Relaxed structures from a DFT study of interstitial O in amorphous In-Zn oxide (In:Zn = 5:1)

They can include metastable forms and reference structures, such as a clean host or a free molecule. Learned potentials proposed many of the starting structures, and made any amorphous part.

A periodic cell (In60O103Zn12), relaxed in r2SCAN:
175
Lattice="13.2983 0 0 0 13.2983 0 0 0 13.2983" pbc="T T T"
O 5.927 11.259 0.044
Zn 6.308 13.175 0.227
In 12.517 5.347 0.253
In 0.744 11.734 0.313
In 7.94 10.466 0.411
O 0.503 3.717 0.547
In 6.805 5.472 0.476
In 4.205 7.511 0.459
O 0.761 0.65 0.562
O 8.703 8.441 0.65
In 10.996 9.071 0.603
O 3.26 2.693 0.819
O 2.95 12.211 0.802
In 10.131 13.08 0.91
O 0.55 6.845 1.007
O 13.019 9.897 0.951
O 2.925 8.985 1.117
O 10.075 10.95 1.24
O 3.346 5.548 1.411
O 11.481 1.415 1.737
Zn 10.461 3.386 1.677
O 5.904 7.163 1.69
O 6.079 0.989 1.803
In 5.078 2.746 1.953
O 8.612 5.844 1.95
In 1.872 3.812 2.116
O 6.072 4.556 2.275
O 11.672 4.786 2.322
O 10.893 8.14 2.549
O 0.812 11.853 2.501
In 0.116 0.599 2.645
O 8.928 2.728 2.567
Zn 10.417 6.214 2.629
In 7.723 7.899 2.565
O 7.537 10.12 2.574
In 1.269 7.255 2.838
Zn 2.803 11.911 2.779
O 9.247 13.052 2.842
Zn 4.721 5.985 2.904
Zn 13.058 10.268 2.952
In 7.518 1.071 3.233
O 0.86 2.386 3.309
O 9.713 8.585 3.343
In 9.542 10.841 3.298
O 3.605 3.2 3.447
In 7.824 4.453 3.427
O 1.083 5.255 3.573
In 10.485 1.388 3.736
O 3.105 7.364 3.752
O 3.004 0.149 3.907
O 0.202 8.628 3.888
O 4.133 10.961 3.851
O 11.985 13.26 3.961
O 11.482 10.461 4.176
O 6.524 2.769 4.308
In 12.422 4.608 4.368
O 7.584 6.659 4.354
In 6.447 10.641 4.374
O 6.602 12.803 4.393
O 11.034 6.26 4.612
O 5.731 8.726 4.577
In 3.683 9.115 4.728
In 2.261 1.856 4.798
O 11.398 2.88 4.847
O 4.718 5.552 4.837
In 11.625 8.36 4.902
O 8.758 1.366 4.971
In 2.553 5.531 5.078
O 8.505 10.92 5.148
In 4.598 12.853 5.116
In 4.774 3.469 5.241
O 8.674 4.351 5.28
Zn 6.012 7.013 5.44
In 11.977 12.018 5.573
In 9.143 6.271 5.784
In 8.28 12.931 5.925
O 4.22 1.446 5.968
O 2.663 3.651 6
O 0.714 1.325 6.143
O 9.864 8.239 6.146
In 7.695 2.779 6.24
O 0.001 4.774 6.278
O 5.455 11.44 6.433
O 10.637 0.174 6.494
O 0.404 11.473 6.549
O 2.067 6.741 6.574
O 3.339 9.283 6.734
In 11.096 2.211 6.766
O 12.537 8.18 6.849
Zn 9.196 10.037 6.832
O 5.809 3.653 7.14
O 11.04 10.812 7.132
O 6.995 0.953 7.256
In 0.958 3.144 7.329
O 5.65 7.123 7.336
O 9.301 2.897 7.521
In 0.206 6.444 7.546
O 8.562 11.869 7.689
In 1.069 13.195 7.65
In 4.999 1.691 7.878
O 8.908 6.183 7.922
In 3.443 7.48 7.883
In 12.852 10.004 7.881
In 4.079 10.734 8.049
In 10.435 7.663 8.14
O 12.315 2.75 8.268
In 6.69 12.227 8.366
In 10.505 12.482 8.389
O 2.097 1.663 8.475
In 5.827 5.293 8.525
Zn 6.869 8.404 8.496
O 8.692 9.07 8.517
O 2.435 11.915 8.59
O 4.78 12.994 8.566
O 11.862 6.183 8.928
O 12.618 12.903 8.869
O 6.014 10.228 8.972
O 1.43 7.185 9.116
O 0.997 4.245 9.193
O 3.99 5.933 9.36
O 11.465 9.01 9.394
In 8.928 2.666 9.467
O 3.718 8.89 9.482
O 0.61 10.302 9.643
O 10.044 0.907 9.691
O 7.175 4.08 9.734
In 12.165 4.169 9.82
O 6.646 6.941 9.845
O 4.915 2.191 9.895
In 8.499 5.801 10.029
In 1.724 2.416 10.343
O 10.078 4.211 10.33
O 10.134 11.713 10.324
In 1.835 8.783 10.398
In 9.532 9.657 10.409
O 6.863 12.693 10.477
In 4.619 0.17 10.592
In 1.777 5.67 10.556
In 1.837 11.865 10.571
In 12.009 0.34 10.694
In 4.768 7.381 10.784
O 9.661 7.366 10.766
In 11.803 7.275 10.937
O 12.999 2.215 11.084
Zn 12.463 10.302 11.058
In 6.052 10.614 11.095
O 4.074 11.508 11.11
O 2.463 0.575 11.234
In 8.832 13.185 11.223
In 6.261 2.739 11.358
O 2.647 3.959 11.395
O 12.981 5.477 11.395
O 8.256 2.12 11.476
O 0.082 8.455 11.547
O 7.923 10.047 11.648
O 13.244 12.107 11.664
O 2.659 7.244 11.817
O 10.936 9.633 11.97
Zn 9.425 3.699 12.16
O 5.002 8.937 12.214
O 1.925 10.356 12.221
O 8.294 5.339 12.315
O 10.926 0.595 12.471
O 5.048 0.958 12.479
O 5.135 6.098 12.476
Zn 9.25 7.013 12.751
In 3.823 4.457 12.938
O 5.792 3.615 13.146
O 11.19 6.97 13.144
In 3.893 10.578 13.13
In 12.557 2.115 13.189
O 11.028 3.667 13.159
O 8.273 12.731 13.222
In 2.952 0.845 13.272
In 1.147 8.53 13.294

A periodic cell (In60O103Zn12), relaxed in HSE06:
175
Lattice="13.2983 0 0 0 13.2983 0 0 0 13.2983" pbc="T T T"
O 5.928 11.244 0.045
Zn 6.306 13.167 0.225
In 12.525 5.348 0.255
In 0.756 11.729 0.311
In 7.935 10.454 0.403
In 6.795 5.458 0.465
In 4.231 7.517 0.457
O 0.756 0.636 0.561
O 0.49 3.714 0.572
O 8.697 8.44 0.643
In 10.993 9.079 0.598
O 3.259 2.68 0.802
O 2.956 12.207 0.802
O 13.022 9.895 0.934
In 10.114 13.075 0.909
O 0.572 6.845 1.004
O 2.949 8.979 1.075
O 10.061 10.947 1.242
O 3.36 5.522 1.405
O 11.482 1.407 1.748
Zn 10.498 3.383 1.704
O 5.915 7.135 1.684
O 6.118 1.013 1.794
In 5.075 2.735 1.917
O 8.617 5.841 1.966
In 1.879 3.781 2.122
O 6.108 4.513 2.249
O 11.686 4.803 2.343
O 10.865 8.162 2.54
O 0.81 11.849 2.492
In 0.103 0.582 2.635
O 8.952 2.727 2.594
Zn 10.428 6.228 2.632
In 7.737 7.883 2.552
O 7.532 10.104 2.564
Zn 2.808 11.923 2.79
O 9.247 13.053 2.834
Zn 4.731 5.922 2.875
In 1.235 7.226 2.854
Zn 13.04 10.266 2.943
In 7.527 1.081 3.241
O 0.911 2.328 3.29
O 9.716 8.595 3.323
In 9.529 10.837 3.297
O 3.635 3.171 3.429
In 7.843 4.445 3.424
O 1.088 5.23 3.581
In 10.489 1.378 3.745
O 3.054 7.384 3.774
O 0.161 8.609 3.863
O 4.138 10.947 3.856
O 3.006 0.121 3.969
O 11.993 13.271 3.977
O 11.467 10.475 4.184
O 6.547 2.775 4.329
In 6.428 10.64 4.333
In 12.407 4.629 4.394
O 7.595 6.683 4.358
O 6.585 12.799 4.38
O 11.035 6.28 4.625
O 5.715 8.742 4.593
In 3.679 9.115 4.735
In 2.266 1.841 4.814
O 11.401 2.884 4.847
O 4.707 5.537 4.806
In 11.624 8.376 4.918
O 8.766 1.338 4.977
In 2.556 5.531 5.079
O 8.48 10.924 5.134
In 4.605 12.857 5.146
In 4.777 3.457 5.232
O 8.664 4.375 5.284
Zn 6 7.014 5.421
In 11.967 12.029 5.583
In 9.142 6.289 5.782
In 8.231 12.92 5.915
O 4.24 1.455 5.987
O 2.657 3.645 5.976
O 0.734 1.338 6.165
In 7.709 2.784 6.227
O 9.882 8.243 6.163
O 0.009 4.798 6.285
O 10.666 0.189 6.515
O 5.439 11.456 6.452
O 2.095 6.713 6.594
O 0.378 11.498 6.577
O 3.35 9.278 6.737
In 11.088 2.219 6.761
O 12.569 8.215 6.84
Zn 9.197 10.051 6.832
O 5.821 3.661 7.129
O 11.031 10.833 7.143
O 7.004 0.953 7.234
In 0.952 3.155 7.337
O 5.655 7.109 7.327
O 9.292 2.876 7.524
In 0.215 6.477 7.534
O 8.548 11.89 7.676
In 1.044 13.207 7.678
In 5.066 1.693 7.873
O 8.926 6.195 7.919
In 3.461 7.477 7.884
In 12.836 10.023 7.891
In 4.064 10.736 8.047
O 12.29 2.801 8.249
In 10.425 7.676 8.155
In 6.681 12.209 8.375
In 10.492 12.5 8.393
O 2.017 1.668 8.512
In 5.832 5.296 8.515
Zn 6.863 8.408 8.506
O 8.688 9.082 8.525
O 2.441 11.934 8.6
O 4.796 13.015 8.575
O 11.874 6.218 8.919
O 12.595 12.908 8.894
O 5.992 10.233 8.979
O 1.433 7.168 9.116
O 0.978 4.241 9.21
O 4.012 5.935 9.348
O 11.457 9.018 9.392
In 8.952 2.677 9.472
O 3.708 8.877 9.478
O 0.623 10.29 9.633
O 10.036 0.907 9.714
O 7.189 4.098 9.721
In 12.153 4.216 9.786
O 6.641 6.94 9.843
O 4.958 2.183 9.885
In 8.494 5.812 10.019
O 10.08 4.226 10.323
O 10.104 11.716 10.313
In 1.683 2.417 10.368
In 1.831 8.766 10.384
In 9.532 9.667 10.412
O 6.866 12.679 10.472
In 4.614 0.178 10.59
In 1.752 5.668 10.559
In 1.844 11.856 10.573
In 12.005 0.325 10.718
In 4.756 7.371 10.78
O 9.669 7.357 10.759
In 11.801 7.291 10.945
O 12.99 2.187 11.11
Zn 12.482 10.292 11.067
In 6.051 10.615 11.097
O 4.083 11.516 11.114
O 2.464 0.574 11.234
In 8.817 13.181 11.212
In 6.277 2.757 11.336
O 2.626 3.965 11.396
O 12.961 5.484 11.392
O 8.255 2.135 11.46
O 0.094 8.449 11.547
O 7.918 10.043 11.646
O 13.257 12.095 11.665
O 2.651 7.234 11.792
O 10.94 9.614 11.962
Zn 9.44 3.719 12.157
O 4.998 8.933 12.196
O 1.929 10.36 12.218
O 8.287 5.345 12.325
O 10.944 0.575 12.495
O 5.036 0.94 12.479
O 5.12 6.1 12.479
Zn 9.261 7.012 12.748
In 3.809 4.458 12.927
O 5.769 3.621 13.107
In 3.894 10.577 13.115
In 12.555 2.111 13.2
O 11.032 3.664 13.177
O 11.201 6.974 13.15
O 8.277 12.726 13.204
In 2.949 0.831 13.261
In 1.158 8.527 13.291

A periodic cell (In60O103Zn12, charge -1, net moment 1 μB), relaxed in r2SCAN:
175
Lattice="13.2983 0 0 0 13.2983 0 0 0 13.2983" pbc="T T T"
In 2.841 0.751 0.061
O 5.895 11.185 0.072
In 12.516 5.376 0.329
Zn 6.243 13.107 0.305
O 11.026 6.92 0.43
In 4.284 7.452 0.408
In 7.908 10.444 0.395
In 0.666 11.711 0.371
In 6.811 5.395 0.487
O 0.704 0.657 0.559
O 0.442 3.707 0.573
O 8.548 8.381 0.57
O 3.212 2.656 0.844
In 10.967 9.042 0.796
O 2.807 12.078 0.893
In 10.081 13.074 0.908
O 0.675 6.795 0.973
O 2.983 8.886 1.025
O 13.016 9.828 0.99
O 10.035 10.939 1.194
O 3.37 5.498 1.38
Zn 10.049 3.926 1.636
O 11.476 1.27 1.712
O 5.964 7.096 1.669
O 6.067 0.933 1.866
O 8.677 5.547 1.899
In 5.023 2.662 1.983
In 1.843 3.82 2.121
O 6.005 4.487 2.272
O 11.622 4.905 2.354
Zn 10.483 6.5 2.515
In 7.815 7.917 2.518
O 0.583 11.912 2.517
O 8.885 2.743 2.599
O 7.604 10.087 2.595
In 0.038 0.622 2.672
In 1.393 7.336 2.804
Zn 4.702 5.964 2.898
O 10.105 8.434 2.868
O 9.25 13.028 2.854
Zn 2.588 11.658 2.978
Zn 13.242 10.14 3.083
In 7.515 1.014 3.28
O 0.808 2.407 3.331
In 9.565 10.81 3.277
O 3.554 3.135 3.482
In 7.7 4.407 3.488
O 1.904 9.827 3.485
In 10.453 1.534 3.627
O 1.082 5.285 3.551
O 13.048 8.269 3.593
O 3.201 7.232 3.745
O 4.317 11.06 3.839
O 2.845 0.02 3.952
O 11.963 0.181 4.152
O 7.614 6.728 4.238
O 11.493 10.488 4.164
O 6.438 2.648 4.311
In 12.389 4.691 4.337
In 6.46 10.634 4.376
O 6.629 12.779 4.466
O 5.65 8.758 4.582
In 3.571 9.179 4.638
O 10.887 6.234 4.658
In 2.205 1.814 4.791
O 11.27 3.021 4.842
In 11.367 8.362 4.819
O 4.768 5.477 4.862
O 8.787 1.392 4.978
In 2.567 5.506 5.05
O 8.536 10.918 5.142
In 4.588 12.858 5.088
In 4.738 3.406 5.27
Zn 5.989 7.029 5.343
O 8.104 4.467 5.481
In 11.908 12.039 5.575
In 9.055 6.235 5.792
O 4.108 1.399 5.977
O 2.618 3.642 6.025
In 8.375 12.927 5.968
O 9.671 8.276 6.09
O 0.702 1.344 6.224
In 7.567 2.657 6.313
O 13.266 4.8 6.26
O 2.035 6.772 6.503
O 0.344 11.476 6.545
O 5.386 11.513 6.519
O 10.578 0.144 6.591
In 11.062 2.188 6.706
O 3.324 9.292 6.69
O 12.396 8.2 6.79
Zn 9.111 10.053 6.892
O 10.999 10.792 7.146
O 5.602 3.517 7.246
O 7.099 0.857 7.26
In 0.91 3.189 7.332
O 5.682 7.132 7.271
O 9.285 2.934 7.463
In 0.168 6.5 7.461
In 1.033 13.169 7.655
In 3.438 7.492 7.807
O 8.511 11.799 7.758
O 8.955 6.182 7.925
In 12.822 10.005 7.871
In 4.382 1.805 8.03
In 10.43 7.693 8.048
In 4.044 10.72 8.037
O 12.274 2.745 8.231
In 6.597 12.337 8.325
In 5.813 5.301 8.421
O 2.216 1.759 8.495
Zn 6.841 8.432 8.496
In 10.471 12.416 8.452
O 8.7 9.021 8.587
O 2.4 11.917 8.593
O 4.708 13.133 8.66
O 11.855 6.177 8.869
O 12.622 12.916 8.912
O 5.992 10.252 8.956
O 1.367 7.182 9.077
O 0.942 4.201 9.247
O 3.974 5.931 9.262
In 8.939 2.615 9.397
O 3.697 8.88 9.426
O 11.441 8.991 9.383
O 7.188 4.106 9.627
O 0.559 10.295 9.649
O 9.998 0.843 9.693
In 12.123 4.158 9.803
O 6.638 6.925 9.801
In 8.504 5.803 10.004
O 4.785 2.26 10.067
O 10.058 4.168 10.292
In 1.675 2.405 10.422
In 1.831 8.785 10.364
O 10.202 11.666 10.42
In 1.714 5.684 10.55
In 9.549 9.606 10.477
O 6.818 12.695 10.491
In 1.809 11.857 10.592
In 4.646 0.192 10.713
In 11.974 0.307 10.745
In 4.743 7.337 10.733
In 11.834 7.297 10.789
O 9.713 7.279 10.856
O 12.928 2.212 11.122
Zn 12.435 10.264 11.142
In 6.019 10.595 11.069
O 4.043 11.498 11.123
In 6.308 2.943 11.238
In 8.786 13.155 11.238
O 2.384 0.555 11.256
O 8.221 2.127 11.399
O 2.554 3.992 11.434
O 12.862 5.509 11.43
O 0.092 8.399 11.527
O 7.924 10.111 11.625
O 2.671 7.222 11.721
O 13.184 12.057 11.714
O 10.963 9.403 12.049
Zn 9.418 3.636 12.109
O 5.006 8.904 12.145
O 1.897 10.31 12.187
O 8.269 5.284 12.276
O 10.8 0.621 12.444
O 5.146 6.02 12.417
O 4.867 0.79 12.67
Zn 9.28 6.939 12.785
In 3.822 4.38 12.936
O 5.795 3.54 13.123
In 3.855 10.55 13.136
O 10.933 3.712 13.228
O 8.211 12.717 13.239
In 12.438 2.147 13.256
In 1.152 8.513 13.275

A periodic cell (In60O103Zn12, charge -1, net moment 1 μB), relaxed in HSE06:
175
Lattice="13.2983 0 0 0 13.2983 0 0 0 13.2983" pbc="T T T"
In 2.811 0.76 0.037
O 5.899 11.167 0.074
In 12.509 5.374 0.347
Zn 6.243 13.095 0.322
O 11.022 6.911 0.415
In 4.297 7.472 0.414
In 7.911 10.434 0.377
In 0.668 11.708 0.358
In 6.796 5.386 0.492
O 0.699 0.646 0.556
O 0.42 3.706 0.612
O 8.54 8.373 0.58
O 3.205 2.659 0.822
In 10.931 9.03 0.774
O 12.989 9.816 0.94
O 2.812 12.085 0.871
In 10.067 13.069 0.901
O 0.657 6.814 0.997
O 3.002 8.92 1.02
O 10.027 10.936 1.19
O 3.368 5.494 1.373
O 11.476 1.244 1.715
Zn 10.055 3.928 1.654
O 5.96 7.079 1.668
O 6.106 0.962 1.866
In 5.02 2.655 1.934
O 8.673 5.526 1.896
In 1.842 3.767 2.138
O 6.025 4.453 2.262
O 11.624 4.921 2.378
Zn 10.467 6.5 2.51
In 7.805 7.918 2.523
O 0.565 11.89 2.481
O 8.904 2.739 2.629
O 7.623 10.084 2.57
In 0.019 0.578 2.672
O 10.123 8.426 2.849
O 9.235 13.033 2.836
Zn 4.683 5.917 2.879
In 1.311 7.273 2.861
Zn 2.68 11.732 2.891
Zn 13.119 10.161 2.979
In 7.515 1.029 3.31
O 0.87 2.314 3.315
O 2.046 9.745 3.26
In 9.555 10.833 3.268
O 3.583 3.093 3.461
In 7.71 4.399 3.494
In 10.456 1.517 3.632
O 1.076 5.234 3.576
O 13.101 8.347 3.687
O 3.151 7.232 3.757
O 4.402 11.052 3.858
O 2.843 13.256 4.067
O 11.952 0.161 4.159
O 7.645 6.713 4.226
O 11.438 10.502 4.177
In 6.479 10.655 4.305
O 6.468 2.664 4.351
In 12.361 4.698 4.373
O 5.732 8.74 4.533
O 6.628 12.799 4.493
In 3.685 9.165 4.595
O 10.897 6.242 4.679
In 2.224 1.778 4.815
O 11.307 2.988 4.846
O 4.754 5.462 4.837
In 11.376 8.368 4.816
O 8.805 1.376 4.988
In 2.568 5.501 5.065
O 8.517 10.933 5.126
In 4.599 12.843 5.143
In 4.737 3.39 5.261
Zn 6.009 7.009 5.326
O 8.148 4.466 5.476
In 11.887 12.033 5.589
In 9.07 6.242 5.791
O 4.132 1.413 6.001
O 2.605 3.631 5.997
In 8.354 12.93 5.98
O 9.69 8.281 6.088
O 0.732 1.339 6.26
In 7.572 2.664 6.314
O 13.264 4.815 6.279
O 2.051 6.729 6.546
O 10.584 0.145 6.61
O 3.37 9.266 6.632
O 0.316 11.471 6.559
O 5.357 11.544 6.594
In 11.046 2.183 6.708
O 12.4 8.208 6.813
Zn 9.106 10.065 6.882
O 5.592 3.541 7.243
O 10.988 10.805 7.169
O 7.117 0.869 7.266
In 0.907 3.193 7.338
O 5.693 7.123 7.252
O 9.28 2.923 7.472
In 0.171 6.512 7.474
In 1.018 13.152 7.664
In 3.463 7.487 7.793
O 8.487 11.811 7.757
O 8.988 6.2 7.917
In 12.8 10.011 7.886
In 10.439 7.716 8.042
In 4.028 10.689 8.029
In 4.37 1.846 8.054
O 12.259 2.775 8.213
In 6.57 12.359 8.329
In 5.817 5.317 8.409
O 2.22 1.807 8.515
Zn 6.842 8.451 8.514
In 10.448 12.425 8.46
O 8.707 9.027 8.586
O 2.413 11.925 8.588
O 4.717 13.205 8.701
O 11.856 6.2 8.88
O 12.612 12.922 8.924
O 5.97 10.255 8.972
O 1.351 7.159 9.102
O 4.003 5.956 9.249
O 0.914 4.204 9.264
In 8.963 2.621 9.402
O 3.663 8.878 9.395
O 11.434 8.995 9.393
O 7.206 4.143 9.603
O 0.574 10.286 9.64
O 10 0.846 9.709
In 12.107 4.192 9.768
O 6.634 6.935 9.797
In 8.507 5.826 9.978
O 4.809 2.293 10.096
O 10.061 4.181 10.284
In 1.654 2.418 10.43
In 1.817 8.767 10.358
O 10.159 11.668 10.409
In 9.541 9.615 10.472
O 6.822 12.687 10.496
In 1.644 5.69 10.589
In 1.828 11.851 10.586
In 4.658 0.223 10.735
In 4.731 7.332 10.731
In 11.982 0.303 10.757
In 11.82 7.311 10.799
O 9.709 7.27 10.858
O 12.934 2.187 11.147
In 6.023 10.611 11.065
O 4.05 11.516 11.124
O 2.377 0.561 11.244
In 6.335 3.018 11.209
Zn 12.451 10.251 11.155
In 8.781 13.163 11.23
O 8.216 2.152 11.375
O 2.521 4.011 11.444
O 12.835 5.517 11.443
O 0.091 8.392 11.538
O 7.906 10.073 11.623
O 2.651 7.225 11.721
O 13.2 12.047 11.707
O 10.95 9.399 12.036
Zn 9.429 3.663 12.102
O 4.983 8.904 12.126
O 1.899 10.307 12.183
O 8.24 5.279 12.279
O 10.808 0.596 12.448
O 5.125 6.037 12.425
O 4.832 0.747 12.705
Zn 9.264 6.927 12.783
In 3.803 4.398 12.927
O 5.767 3.558 13.088
In 3.858 10.563 13.104
O 10.931 3.697 13.245
O 8.215 12.708 13.218
In 12.436 2.14 13.27
In 1.16 8.51 13.284

A periodic cell (In60O103Zn12, charge -1, net moment 1 μB), relaxed in HSE06:
175
Lattice="13.2983 0 0 0 13.2983 0 0 0 13.2983" pbc="T T T"
In 2.805 0.765 0.043
O 5.886 11.176 0.092
In 12.537 5.343 0.264
In 0.659 11.708 0.344
Zn 6.245 13.099 0.316
O 11.109 6.951 0.41
In 7.887 10.418 0.391
O 0.697 0.647 0.548
In 6.781 5.383 0.486
In 4.328 7.524 0.482
O 8.652 8.39 0.528
O 0.418 3.675 0.612
In 10.907 9.077 0.68
O 3.201 2.666 0.824
O 0.71 6.742 0.91
O 12.989 9.796 0.904
O 2.807 12.092 0.886
In 10.052 13.073 0.902
O 2.957 8.924 1.059
O 10.05 10.951 1.2
O 3.354 5.524 1.419
O 11.477 1.227 1.705
Zn 10.033 4.172 1.7
O 5.986 7.097 1.697
O 8.536 5.576 1.82
O 6.12 0.972 1.853
In 5.012 2.646 1.937
In 1.829 3.714 2.151
O 5.989 4.442 2.27
O 11.688 5.005 2.403
In 7.995 7.772 2.471
O 7.644 10.004 2.541
O 0.537 11.866 2.45
O 8.945 2.818 2.618
Zn 11.171 6.848 2.587
In 0.004 0.548 2.665
In 1.317 7.156 2.793
O 9.222 13.037 2.826
Zn 4.706 5.922 2.884
O 10.088 8.467 2.891
Zn 13.103 10.07 2.921
Zn 2.642 11.719 2.901
In 7.518 1.022 3.302
O 0.861 2.273 3.326
In 9.59 10.746 3.263
O 12.834 8.048 3.351
O 3.574 3.053 3.469
In 7.691 4.408 3.484
O 1.858 9.835 3.547
In 10.445 1.548 3.601
O 1.102 5.179 3.588
O 3.093 7.288 3.776
O 4.38 11.014 3.826
O 11.918 0.152 4.139
O 2.835 13.226 4.084
O 11.53 10.45 4.188
In 6.483 10.606 4.221
O 6.466 2.658 4.348
O 7.654 6.699 4.26
In 12.374 4.679 4.41
O 6.624 12.752 4.456
O 5.691 8.76 4.663
In 3.654 9.18 4.667
In 2.228 1.755 4.822
O 4.742 5.469 4.827
O 10.994 6.267 4.801
O 11.316 2.977 4.852
In 11.44 8.4 4.934
O 8.801 1.366 4.97
In 2.576 5.493 5.079
O 8.541 10.904 5.093
In 4.604 12.812 5.133
In 4.735 3.381 5.258
Zn 6.02 7.008 5.345
O 8.207 4.427 5.449
In 11.899 12.043 5.58
In 9.104 6.214 5.785
In 8.348 12.903 5.939
O 4.139 1.393 5.993
O 2.623 3.616 6.005
O 9.716 8.265 6.142
O 0.728 1.336 6.261
In 7.577 2.652 6.303
O 0.013 4.806 6.285
O 10.577 0.141 6.6
O 2.076 6.714 6.562
O 0.322 11.492 6.56
O 5.33 11.546 6.609
In 11.04 2.171 6.712
O 3.305 9.292 6.692
O 12.536 8.26 6.759
Zn 9.1 10.056 6.88
O 10.988 10.806 7.144
O 7.102 0.845 7.221
O 5.588 3.542 7.242
In 0.92 3.183 7.342
O 5.652 7.104 7.279
O 9.272 2.904 7.479
In 0.177 6.518 7.456
O 8.477 11.798 7.727
In 1.012 13.162 7.676
In 3.462 7.498 7.815
O 8.922 6.173 7.929
In 12.803 10.03 7.882
In 4.367 1.834 8.042
In 10.364 7.679 8.094
In 4.017 10.713 8.056
O 12.261 2.776 8.207
In 6.567 12.358 8.314
In 5.787 5.305 8.44
In 10.432 12.427 8.443
O 2.216 1.795 8.524
Zn 6.803 8.445 8.53
O 8.669 9.023 8.596
O 2.403 11.942 8.611
O 4.713 13.199 8.706
O 11.845 6.196 8.83
O 12.592 12.927 8.918
O 5.958 10.261 8.985
O 1.332 7.18 9.09
O 0.93 4.197 9.256
O 3.963 5.949 9.297
O 11.426 8.981 9.343
In 8.959 2.635 9.413
O 3.671 8.879 9.427
O 7.186 4.136 9.619
O 0.565 10.305 9.638
O 9.993 0.854 9.703
In 12.114 4.189 9.761
O 6.602 6.933 9.824
In 8.478 5.82 10.018
O 4.801 2.293 10.083
O 10.07 4.177 10.297
In 1.804 8.783 10.348
In 1.654 2.426 10.442
O 10.119 11.671 10.38
In 1.728 5.687 10.524
In 9.512 9.624 10.462
O 6.816 12.695 10.489
In 1.822 11.868 10.6
In 4.65 0.231 10.735
In 11.968 0.33 10.743
In 11.848 7.311 10.747
O 9.738 7.261 10.845
In 4.713 7.351 10.77
O 12.923 2.206 11.149
Zn 12.455 10.282 11.128
In 6.012 10.63 11.075
O 4.043 11.527 11.138
In 6.318 3.001 11.221
In 8.773 13.169 11.227
O 2.377 0.573 11.252
O 8.21 2.154 11.387
O 12.847 5.517 11.394
O 2.53 4.016 11.458
O 0.074 8.417 11.522
O 7.882 10.063 11.634
O 2.631 7.246 11.707
O 13.192 12.073 11.696
O 10.946 9.459 11.974
Zn 9.435 3.654 12.121
O 4.968 8.922 12.171
O 1.889 10.32 12.188
O 8.247 5.285 12.253
O 10.794 0.61 12.441
O 5.101 6.072 12.469
O 4.832 0.759 12.706
Zn 9.328 6.873 12.798
In 3.778 4.439 12.963
O 5.744 3.577 13.083
In 3.842 10.574 13.122
O 8.21 12.692 13.21
In 12.406 2.136 13.279
O 10.921 3.744 13.29
In 1.165 8.484 13.254
